Relaxed structures from a DFT study of interstitial B at the 30° Shockley partial in Si (Fd-3m)

They can include metastable forms and reference structures, such as a clean host or a free molecule. Learned potentials proposed many of the starting structures, and made any amorphous part.

The defect in the perfect supercell (BSi576, net moment 1 μB), relaxed in r2SCAN:
577
Lattice="20.0042 -18.8602 0 20.0042 18.8602 0 0 0 15.3993" pbc="T T T"
Si 20.004 -16.5 -0.001
Si 22.227 -15.715 -0.001
Si 22.227 -13.359 0
Si 17.779 -12.579 -0.001
Si 24.45 -12.572 0.001
Si 11.115 -10.219 -0.001
Si 17.781 -10.22 0
Si 24.45 -10.215 0.001
Si 13.337 -9.432 0
Si 20.003 -9.432 0.001
Si 26.673 -9.428 0.002
Si 13.337 -7.074 0
Si 20.003 -7.074 0.001
Si 26.662 -7.07 0.005
Si 8.892 -6.287 -0.001
Si 15.559 -6.287 0.001
Si 22.225 -6.286 0.002
Si 28.881 -6.279 0.013
Si 8.891 -3.929 0
Si 15.56 -3.929 0.001
Si 22.228 -3.929 0.001
Si 4.446 -3.142 0
Si 11.114 -3.143 0.001
Si 17.782 -3.143 0.001
Si 24.451 -3.142 0.001
Si 31.131 -3.12 0.015
Si 4.447 -0.785 0
Si 11.115 -0.786 0.001
Si 17.782 -0.785 0.001
Si 24.449 -0.784 0.001
Si 31.115 -0.768 0.007
Si 6.67 0 0.001
Si 13.337 0.001 0.001
Si 20.004 0.001 0.001
Si 26.671 0.002 0.001
Si 6.669 2.358 0.001
Si 13.337 2.358 0.002
Si 20.004 2.359 0.001
Si 26.671 2.36 0
Si 8.892 3.145 0.001
Si 15.56 3.143 0.002
Si 22.227 3.145 0.001
Si 28.894 3.144 -0.001
Si 8.892 5.503 0.002
Si 15.56 5.501 0.002
Si 22.227 5.502 0
Si 28.895 5.501 -0.001
Si 11.114 6.289 0.001
Si 17.782 6.287 0.004
Si 24.45 6.288 0
Si 31.119 6.282 -0.002
Si 11.113 8.648 0.003
Si 17.784 8.645 0.005
Si 24.45 8.645 -0.001
Si 13.339 9.422 0.006
Si 20.006 9.431 0
Si 26.673 9.431 -0.001
Si 13.326 11.78 0.016
Si 20.008 11.788 0.002
Si 26.673 11.789 -0.001
Si 15.56 12.623 0
Si 22.23 12.575 -0.001
Si 22.226 14.932 -0.001
Si 18.892 -15.718 1.924
Si 18.892 -13.36 1.925
Si 25.56 -13.359 1.926
Si 14.448 -12.579 1.922
Si 21.115 -12.574 1.925
Si 14.448 -10.22 1.924
Si 21.116 -10.216 1.926
Si 27.783 -10.216 1.927
Si 10.003 -9.432 1.924
Si 16.67 -9.432 1.924
Si 23.338 -9.429 1.926
Si 10.004 -7.074 1.924
Si 16.67 -7.074 1.925
Si 23.334 -7.072 1.928
Si 30.001 -7.073 1.928
Si 12.226 -6.287 1.925
Si 18.893 -6.287 1.926
Si 25.555 -6.284 1.93
Si 32.221 -6.286 1.935
Si 5.557 -3.928 1.925
Si 12.226 -3.929 1.926
Si 18.894 -3.929 1.926
Si 25.568 -3.927 1.923
Si 32.223 -3.93 1.934
Si 7.78 -3.144 1.926
Si 14.448 -3.143 1.926
Si 21.117 -3.143 1.926
Si 27.795 -3.14 1.921
Si 34.43 -3.125 1.912
Si 1.11 -0.785 1.923
Si 7.781 -0.786 1.926
Si 14.448 -0.785 1.926
Si 21.115 -0.785 1.926
Si 27.783 -0.783 1.925
Si 34.443 -0.774 1.925
Si 3.333 0 1.924
Si 10.003 0.001 1.926
Si 16.671 0 1.927
Si 23.338 0.001 1.926
Si 30.002 0.008 1.93
Si 36.672 -0.003 1.921
Si 3.333 2.357 1.924
Si 10.003 2.359 1.926
Si 16.671 2.357 1.927
Si 23.338 2.359 1.926
Si 30.006 2.362 1.925
Si 36.673 2.355 1.922
Si 5.556 3.143 1.925
Si 12.226 3.145 1.926
Si 18.894 3.144 1.927
Si 25.56 3.145 1.925
Si 32.236 3.122 1.91
Si 12.226 5.503 1.926
Si 18.894 5.501 1.927
Si 25.561 5.502 1.924
Si 32.233 5.485 1.917
Si 7.779 6.287 1.927
Si 14.45 6.286 1.928
Si 21.116 6.288 1.925
Si 27.784 6.287 1.924
Si 14.452 8.643 1.93
Si 21.117 8.645 1.925
Si 27.784 8.645 1.924
Si 10.001 9.431 1.928
Si 16.669 9.437 1.924
Si 23.339 9.431 1.924
Si 16.684 11.797 1.944
Si 23.341 11.789 1.924
Si 18.901 12.577 1.927
Si 25.563 12.575 1.924
Si 18.87 14.931 1.913
Si 21.099 15.718 1.915
Si 20.004 -16.502 3.849
Si 22.227 -15.717 3.85
Si 15.559 -13.36 3.849
Si 17.782 -12.574 3.85
Si 11.116 -10.222 3.846
Si 17.782 -10.216 3.85
Si 13.337 -9.432 3.849
Si 13.337 -7.074 3.85
Si 8.894 -6.288 3.85
Si 35.563 -3.928 3.833
Si 4.439 -3.143 3.846
Si 24.453 -3.141 3.849
Si 4.445 -0.785 3.849
Si 37.784 -0.783 3.847
Si -0.001 0.001 3.849
Si 6.668 0 3.85
Si 26.67 0.002 3.85
Si 26.672 2.359 3.849
Si 33.339 2.36 3.849
Si 28.894 3.147 3.849
Si 35.563 3.142 3.848
Si 28.895 5.503 3.849
Si 24.45 6.288 3.85
Si 31.121 6.279 3.844
Si 17.781 8.649 3.849
Si 24.45 8.645 3.849
Si 20.004 9.433 3.848
Si 26.673 9.431 3.849
Si 26.675 11.789 3.849
Si 22.231 12.576 3.849
Si 22.217 14.933 3.843
Si 17.778 15.72 3.846
Si 22.227 -13.359 3.85
Si 24.449 -12.573 3.851
Si 24.449 -10.216 3.851
Si 20.005 -9.43 3.851
Si 26.672 -9.429 3.852
Si 20.003 -7.072 3.852
Si 26.67 -7.072 3.852
Si 15.559 -6.287 3.85
Si 22.225 -6.285 3.852
Si 28.891 -6.284 3.853
Si 8.891 -3.93 3.851
Si 15.561 -3.93 3.851
Si 22.23 -3.928 3.85
Si 28.893 -3.927 3.852
Si 11.114 -3.144 3.851
Si 17.784 -3.144 3.852
Si 31.112 -3.137 3.855
Si 11.115 -0.786 3.851
Si 17.783 -0.786 3.851
Si 24.449 -0.784 3.85
Si 31.115 -0.781 3.851
Si 13.337 0 3.851
Si 20.005 0.001 3.852
Si 33.336 0.006 3.853
Si 6.668 2.357 3.85
Si 13.338 2.358 3.851
Si 20.005 2.358 3.852
Si 8.891 3.143 3.851
Si 15.561 3.143 3.852
Si 22.227 3.145 3.851
Si 8.891 5.501 3.851
Si 15.561 5.5 3.852
Si 22.227 5.502 3.85
Si 11.114 6.287 3.851
Si 17.782 6.289 3.851
Si 11.114 8.645 3.851
Si 13.336 9.431 3.851
Si 13.337 11.788 3.852
Si 20.009 11.79 3.85
Si 15.557 12.578 3.852
Si 18.893 -15.716 5.774
Si 18.893 -13.359 5.775
Si 25.561 -13.359 5.776
Si 14.448 -12.575 5.774
Si 21.116 -12.573 5.775
Si 14.448 -10.217 5.774
Si 21.116 -10.216 5.776
Si 27.783 -10.216 5.776
Si 10.006 -9.436 5.774
Si 16.671 -9.43 5.775
Si 23.338 -9.429 5.776
Si 10.005 -7.077 5.774
Si 16.67 -7.072 5.776
Si 23.337 -7.072 5.776
Si 30.005 -7.072 5.776
Si 12.226 -6.288 5.775
Si 18.892 -6.286 5.776
Si 25.559 -6.285 5.776
Si 32.227 -6.285 5.775
Si 5.551 -3.928 5.773
Si 12.226 -3.93 5.775
Si 18.896 -3.929 5.777
Si 25.56 -3.927 5.776
Si 32.23 -3.928 5.774
Si 7.776 -3.144 5.774
Si 14.449 -3.144 5.776
Si 21.12 -3.143 5.777
Si 27.781 -3.141 5.776
Si 34.45 -3.139 5.772
Si 1.11 -0.785 5.774
Si 7.78 -0.786 5.775
Si 14.449 -0.786 5.776
Si 21.116 -0.785 5.776
Si 27.781 -0.783 5.775
Si 34.452 -0.783 5.773
Si 3.333 0.001 5.774
Si 10.003 0 5.775
Si 16.672 0 5.777
Si 23.338 0.001 5.776
Si 30.003 0.004 5.774
Si 36.674 0.002 5.773
Si 3.334 2.358 5.775
Si 10.003 2.358 5.776
Si 16.671 2.357 5.777
Si 23.339 2.358 5.775
Si 30.005 2.361 5.774
Si 36.674 2.359 5.773
Si 5.557 3.143 5.775
Si 12.225 3.144 5.776
Si 18.893 3.145 5.777
Si 25.562 3.144 5.775
Si 32.227 3.146 5.774
Si 12.225 5.502 5.776
Si 18.893 5.503 5.776
Si 25.562 5.502 5.774
Si 32.229 5.502 5.774
Si 7.779 6.287 5.776
Si 14.448 6.287 5.776
Si 21.116 6.289 5.775
Si 27.785 6.289 5.774
Si 14.448 8.644 5.775
Si 21.115 8.646 5.774
Si 27.785 8.645 5.774
Si 10.002 9.431 5.776
Si 16.669 9.434 5.775
Si 23.338 9.432 5.774
Si 16.672 11.791 5.771
Si 23.344 11.79 5.772
Si 18.894 12.576 5.772
Si 25.564 12.575 5.774
Si 18.89 14.932 5.771
Si 21.112 15.718 5.772
Si 20.004 -16.502 7.699
Si 22.227 -15.716 7.7
Si 15.559 -13.36 7.7
Si 22.227 -13.359 7.7
Si 17.782 -12.574 7.7
Si 24.45 -12.573 7.701
Si 11.116 -10.222 7.702
Si 17.782 -10.216 7.7
Si 24.449 -10.215 7.701
Si 13.337 -9.432 7.7
Si 20.005 -9.43 7.701
Si 26.672 -9.429 7.701
Si 13.337 -7.074 7.7
Si 20.003 -7.072 7.701
Si 26.67 -7.071 7.701
Si 8.894 -6.288 7.699
Si 15.559 -6.287 7.701
Si 22.225 -6.285 7.701
Si 28.892 -6.284 7.699
Si 8.891 -3.93 7.698
Si 15.56 -3.93 7.701
Si 22.231 -3.928 7.703
Si 28.895 -3.927 7.7
Si 35.565 -3.925 7.71
Si 4.44 -3.142 7.7
Si 11.114 -3.144 7.699
Si 17.783 -3.144 7.701
Si 24.455 -3.141 7.704
Si 31.114 -3.136 7.693
Si 4.446 -0.785 7.699
Si 11.115 -0.786 7.7
Si 17.783 -0.786 7.701
Si 24.449 -0.784 7.701
Si 31.115 -0.78 7.696
Si 37.785 -0.782 7.698
Si 0 0.001 7.699
Si 6.669 0 7.7
Si 13.337 0.001 7.701
Si 20.005 0.001 7.701
Si 26.671 0.002 7.7
Si 33.336 0.006 7.694
Si 6.668 2.358 7.7
Si 13.337 2.359 7.701
Si 20.005 2.358 7.7
Si 26.672 2.359 7.7
Si 33.339 2.36 7.698
Si 8.891 3.144 7.701
Si 15.56 3.144 7.701
Si 22.227 3.145 7.7
Si 28.894 3.147 7.699
Si 35.563 3.143 7.699
Si 8.891 5.501 7.701
Si 15.56 5.502 7.7
Si 22.227 5.502 7.699
Si 28.895 5.503 7.699
Si 11.114 6.287 7.701
Si 17.782 6.291 7.701
Si 24.45 6.288 7.699
Si 31.121 6.279 7.704
Si 11.113 8.645 7.7
Si 24.45 8.645 7.698
Si 17.78 8.651 7.701
Si 13.336 9.43 7.699
Si 20.005 9.433 7.7
Si 26.673 9.431 7.699
Si 13.337 11.787 7.697
Si 20.012 11.791 7.693
Si 26.675 11.789 7.699
Si 15.556 12.58 7.689
Si 22.233 12.576 7.696
Si 22.219 14.933 7.701
Si 17.78 15.722 7.696
Si 18.892 -15.717 9.624
Si 18.893 -13.36 9.625
Si 25.56 -13.359 9.626
Si 14.448 -12.578 9.626
Si 21.115 -12.573 9.625
Si 14.448 -10.22 9.625
Si 21.116 -10.216 9.626
Si 27.783 -10.216 9.626
Si 10.003 -9.432 9.625
Si 16.67 -9.432 9.626
Si 23.339 -9.429 9.626
Si 10.004 -7.074 9.625
Si 16.67 -7.074 9.626
Si 23.335 -7.071 9.625
Si 30.001 -7.073 9.624
Si 12.226 -6.287 9.625
Si 18.893 -6.287 9.626
Si 25.557 -6.284 9.623
Si 32.222 -6.285 9.614
Si 5.557 -3.928 9.623
Si 12.225 -3.929 9.625
Si 18.894 -3.93 9.626
Si 25.571 -3.927 9.63
Si 32.224 -3.93 9.616
Si 7.78 -3.143 9.623
Si 14.448 -3.143 9.625
Si 21.117 -3.143 9.626
Si 27.798 -3.139 9.632
Si 34.431 -3.122 9.63
Si 1.111 -0.784 9.624
Si 7.781 -0.786 9.624
Si 14.448 -0.785 9.626
Si 21.116 -0.785 9.626
Si 27.784 -0.783 9.625
Si 34.445 -0.771 9.621
Si 3.334 0 9.624
Si 10.003 0.001 9.625
Si 16.671 0 9.626
Si 23.338 0.002 9.626
Si 30.003 0.008 9.619
Si 36.673 -0.001 9.624
Si 3.334 2.358 9.625
Si 10.003 2.359 9.626
Si 16.671 2.358 9.626
Si 23.338 2.359 9.625
Si 30.007 2.362 9.623
Si 36.674 2.356 9.624
Si 5.557 3.143 9.625
Si 12.226 3.146 9.626
Si 18.893 3.145 9.625
Si 25.56 3.145 9.624
Si 32.236 3.123 9.636
Si 12.226 5.504 9.626
Si 18.893 5.503 9.625
Si 25.561 5.502 9.624
Si 32.234 5.486 9.63
Si 7.779 6.287 9.626
Si 14.45 6.288 9.626
Si 21.116 6.288 9.624
Si 27.784 6.287 9.624
Si 14.45 8.646 9.622
Si 21.117 8.645 9.623
Si 27.784 8.645 9.624
Si 10.001 9.431 9.625
Si 16.668 9.438 9.629
Si 23.34 9.431 9.623
Si 16.694 11.798 9.59
Si 23.341 11.789 9.622
Si 18.909 12.58 9.617
Si 25.563 12.575 9.623
Si 18.876 14.934 9.626
Si 21.104 15.719 9.629
Si 20.005 -16.5 11.549
Si 11.115 -10.219 11.549
Si 13.337 -9.432 11.549
Si 13.337 -7.074 11.55
Si 26.664 -7.07 11.548
Si 8.892 -6.287 11.549
Si 28.883 -6.279 11.541
Si 8.891 -3.929 11.549
Si 4.447 -3.142 11.547
Si 11.114 -3.143 11.55
Si 31.137 -3.119 11.535
Si 4.447 -0.785 11.549
Si 31.117 -0.768 11.542
Si 0.007 0.006 11.549
Si 6.67 0.001 11.549
Si 26.671 0.002 11.549
Si 6.669 2.358 11.55
Si 26.672 2.36 11.549
Si 22.227 3.145 11.55
Si 28.894 3.144 11.549
Si 22.227 5.502 11.549
Si 28.895 5.501 11.549
Si 17.782 6.289 11.55
Si 24.45 6.288 11.549
Si 31.119 6.282 11.55
Si 11.112 8.647 11.55
Si 17.783 8.648 11.548
Si 24.45 8.645 11.549
Si 13.338 9.421 11.549
Si 20.006 9.431 11.548
Si 26.673 9.431 11.549
Si 13.328 11.784 11.535
Si 20.009 11.788 11.544
Si 26.673 11.788 11.549
Si 15.572 12.608 11.536
Si 22.231 12.576 11.547
Si 22.228 14.933 11.546
Si 22.229 -15.715 11.55
Si 15.558 -13.366 11.551
Si 22.227 -13.358 11.55
Si 17.78 -12.578 11.55
Si 24.45 -12.572 11.551
Si 17.781 -10.22 11.551
Si 24.45 -10.214 11.551
Si 20.003 -9.432 11.551
Si 26.674 -9.427 11.551
Si 20.003 -7.074 11.551
Si 15.559 -6.287 11.55
Si 22.225 -6.286 11.551
Si 15.56 -3.929 11.55
Si 22.228 -3.929 11.551
Si 28.911 -3.924 11.564
Si 35.515 -3.785 11.626
Si 17.782 -3.143 11.551
Si 24.451 -3.141 11.55
Si 11.115 -0.786 11.55
Si 17.782 -0.785 11.551
Si 24.449 -0.784 11.55
Si 37.793 -0.77 11.551
Si 13.337 0.001 11.551
Si 20.004 0.001 11.551
Si 33.358 -0.046 11.58
Si 33.35 2.324 11.566
Si 13.337 2.359 11.551
Si 20.004 2.359 11.551
Si 8.892 3.144 11.551
Si 15.56 3.144 11.551
Si 35.56 3.134 11.551
Si 8.891 5.502 11.551
Si 15.56 5.502 11.55
Si 11.114 6.289 11.552
Si 17.786 15.738 11.567
Si 34.405 -5.096 13.426
Si 18.877 -15.739 13.474
Si 18.884 -13.375 13.474
Si 25.563 -13.356 13.475
Si 14.447 -12.577 13.474
Si 21.109 -12.582 13.475
Si 14.448 -10.219 13.474
Si 21.112 -10.222 13.475
Si 27.787 -10.209 13.476
Si 10.003 -9.432 13.474
Si 16.67 -9.432 13.475
Si 23.336 -9.433 13.476
Si 10.003 -7.074 13.474
Si 16.67 -7.074 13.475
Si 23.335 -7.074 13.476
Si 29.96 -7.062 13.478
Si 12.226 -6.287 13.475
Si 18.893 -6.287 13.476
Si 25.557 -6.286 13.476
Si 32.205 -6.259 13.478
Si 5.556 -3.928 13.473
Si 12.225 -3.929 13.475
Si 18.894 -3.929 13.476
Si 25.561 -3.929 13.476
Si 32.315 -3.786 13.473
Si 7.779 -3.143 13.474
Si 14.448 -3.143 13.475
Si 21.117 -3.142 13.476
Si 27.783 -3.138 13.475
B 34.462 -3.076 13.482
Si 34.453 -0.993 13.474
Si 1.115 -0.782 13.473
Si 7.78 -0.786 13.475
Si 14.448 -0.785 13.476
Si 21.116 -0.785 13.475
Si 27.783 -0.782 13.474
Si 3.338 0.002 13.474
Si 10.003 0 13.475
Si 16.671 0.001 13.476
Si 23.338 0.001 13.475
Si 30.006 0.001 13.474
Si 36.64 -0.049 13.471
Si 36.653 2.321 13.472
Si 3.336 2.36 13.474
Si 10.003 2.358 13.475
Si 16.671 2.359 13.476
Si 23.338 2.359 13.475
Si 30.006 2.357 13.474
Si 5.559 3.146 13.475
Si 12.226 3.144 13.476
Si 18.893 3.146 13.476
Si 25.56 3.145 13.474
Si 32.231 3.135 13.473
Si 12.226 5.502 13.476
Si 18.893 5.504 13.476
Si 25.561 5.502 13.474
Si 32.231 5.494 13.474
Si 7.782 6.291 13.476
Si 14.449 6.286 13.476
Si 21.116 6.288 13.475
Si 27.784 6.287 13.474
Si 14.45 8.642 13.476
Si 21.117 8.646 13.474
Si 27.784 8.645 13.474
Si 10.009 9.437 13.476
Si 16.674 9.423 13.478
Si 23.339 9.431 13.473
Si 16.691 11.779 13.473
Si 23.34 11.789 13.473
Si 18.907 12.573 13.473
Si 25.562 12.575 13.473
Si 18.905 14.93 13.472
Si 21.123 15.721 13.472
Si 35.506 -3.786 15.304
Si 15.558 -13.367 15.397
Si 28.906 -3.925 15.388
Si 37.791 -0.774 15.392
Si 0.005 0.005 15.397
Si 33.355 -0.048 15.368
Si 33.349 2.322 15.38
Si 35.56 3.133 15.395
Si 17.777 15.734 15.372
